Relaxed structures: Fm-3m Ag(111) on P4/nmm InBi(001)

10 cells of Ag(111) on 3 of InBi(001), with [1-21] along [100]; the film is strained by +1.2% and −2.7% in the plane and +0.7% along its normal. The learned potential PET-MAD placed the film on the substrate, for up to three pairs of terminations. DFT then relaxed up to 6 Å on each side of the interface, with the rest of the substrate held and the rest of the film rigid, and the same atoms of each slab alone.

The interface (Ag50Bi18In18), relaxed in r2SCAN+rVV10:
86
Lattice="4.8673 0 0 0 14.602 0 0 0 40.32" pbc="T T F"
Bi 0.013 2.441 7.282
Bi 0.013 7.308 7.282
Bi 0.013 12.176 7.282
In 0.002 0.005 9.072
In 2.447 2.437 9.069
In 0.002 4.872 9.072
In 2.447 7.305 9.069
In 0.002 9.74 9.072
In 2.447 12.172 9.069
Bi 2.433 0.004 10.954
Bi 2.433 4.871 10.954
Bi 2.433 9.739 10.954
Bi 0 2.434 12.278
Bi 0 7.301 12.278
Bi 0 12.168 12.278
In 0 0 14.176
In 2.434 2.434 14.176
In 0 4.867 14.176
In 2.434 7.301 14.176
In 0 9.735 14.176
In 2.434 12.168 14.176
Bi 2.434 0 16.073
Bi 2.434 4.867 16.073
Bi 2.434 9.735 16.073
Bi 0.01 2.435 17.419
Bi 4.851 7.299 17.425
Bi 4.864 12.164 17.419
In 4.726 0 19.251
In 2.425 2.428 19.288
In 4.853 4.864 19.257
In 2.431 7.308 19.296
In 0.103 9.733 19.26
In 2.426 12.173 19.282
Bi 2.417 4.863 21.122
Bi 2.562 9.755 21.131
Bi 2.257 14.595 21.128
Ag 1.149 7.077 23.55
Ag 1.125 1.266 23.602
Ag 3.556 2.695 23.551
Ag 1.111 4.137 23.633
Ag 3.581 8.504 23.624
Ag 1.106 10.002 23.63
Ag 3.566 11.475 23.565
Ag 1.139 12.903 23.561
Ag 3.594 5.638 23.658
Ag 3.603 14.373 23.659
Ag 0.381 2.693 25.939
Ag 0.392 8.532 25.945
Ag 0.385 11.466 25.931
Ag 2.821 1.247 25.962
Ag 2.823 4.147 25.971
Ag 0.394 5.624 25.958
Ag 2.816 7.082 25.966
Ag 2.825 10.004 25.968
Ag 2.818 12.908 25.956
Ag 0.395 14.375 25.958
Ag 4.503 1.237 28.319
Ag 2.069 2.697 28.319
Ag 4.503 4.157 28.319
Ag 2.069 5.618 28.319
Ag 4.503 7.078 28.319
Ag 2.069 8.538 28.319
Ag 4.503 9.998 28.319
Ag 2.069 11.459 28.319
Ag 4.503 12.919 28.319
Ag 2.069 14.379 28.319
Ag 1.302 1.237 30.677
Ag 3.736 2.697 30.677
Ag 1.302 4.158 30.677
Ag 3.736 5.618 30.677
Ag 1.302 7.078 30.677
Ag 3.736 8.538 30.677
Ag 1.302 9.998 30.677
Ag 3.736 11.459 30.677
Ag 1.302 12.919 30.677
Ag 3.736 14.379 30.677
Ag 2.959 1.237 33.06
Ag 0.526 2.697 33.06
Ag 2.959 4.158 33.06
Ag 0.526 5.618 33.06
Ag 2.959 7.078 33.06
Ag 0.526 8.538 33.06
Ag 2.959 9.998 33.06
Ag 0.526 11.459 33.06
Ag 2.959 12.919 33.06
Ag 0.526 14.379 33.06

The strained slab of Fm-3m Ag(111) alone (Ag50), relaxed in r2SCAN+rVV10:
50
Lattice="4.8673 0 0 0 14.602 0 0 0 23.04" pbc="T T F"
Ag 1.136 1.239 6.778
Ag 3.569 2.698 6.779
Ag 1.136 4.158 6.781
Ag 3.567 5.619 6.784
Ag 1.135 7.078 6.779
Ag 3.568 8.537 6.783
Ag 1.135 9.999 6.783
Ag 3.567 11.459 6.781
Ag 1.137 12.918 6.778
Ag 3.567 14.379 6.784
Ag 2.805 1.238 9.161
Ag 0.369 2.697 9.158
Ag 2.804 4.156 9.16
Ag 0.371 5.619 9.159
Ag 2.802 7.077 9.162
Ag 0.37 8.537 9.16
Ag 2.805 9.999 9.161
Ag 0.37 11.459 9.159
Ag 2.803 12.918 9.161
Ag 0.371 14.379 9.159
Ag 4.484 1.238 11.521
Ag 2.05 2.698 11.521
Ag 4.484 4.158 11.521
Ag 2.05 5.618 11.521
Ag 4.484 7.078 11.521
Ag 2.05 8.539 11.521
Ag 4.484 9.999 11.521
Ag 2.05 11.459 11.521
Ag 4.484 12.919 11.521
Ag 2.05 14.379 11.521
Ag 1.284 1.238 13.879
Ag 3.717 2.698 13.879
Ag 1.284 4.158 13.879
Ag 3.717 5.618 13.879
Ag 1.284 7.079 13.879
Ag 3.717 8.539 13.879
Ag 1.284 9.999 13.879
Ag 3.717 11.459 13.879
Ag 1.284 12.919 13.879
Ag 3.717 14.379 13.879
Ag 2.941 1.238 16.262
Ag 0.507 2.698 16.262
Ag 2.941 4.158 16.262
Ag 0.507 5.618 16.262
Ag 2.941 7.079 16.262
Ag 0.507 8.539 16.262
Ag 2.941 9.999 16.262
Ag 0.507 11.459 16.262
Ag 2.941 12.919 16.262
Ag 0.507 14.379 16.262
